Relaxed crystal structures

PaN2 (Fm-3m), relaxed in r2SCAN+rVV10:
{"group": "Fm-3m", "cell": {"a": 5.411}, "sites": [["Pa", "4a", 0, 0, 0], ["N", "8c", 0.25, 0.25, 0.25]]}

LiPaN2 (Fm-3m), relaxed in r2SCAN+rVV10:
{"group": "Fm-3m", "cell": {"a": 5.548}, "sites": [["Pa", "4a", 0, 0, 0], ["Li", "4b", 0.5, 0.5, 0.5], ["N", "8c", 0.25, 0.25, 0.25]]}
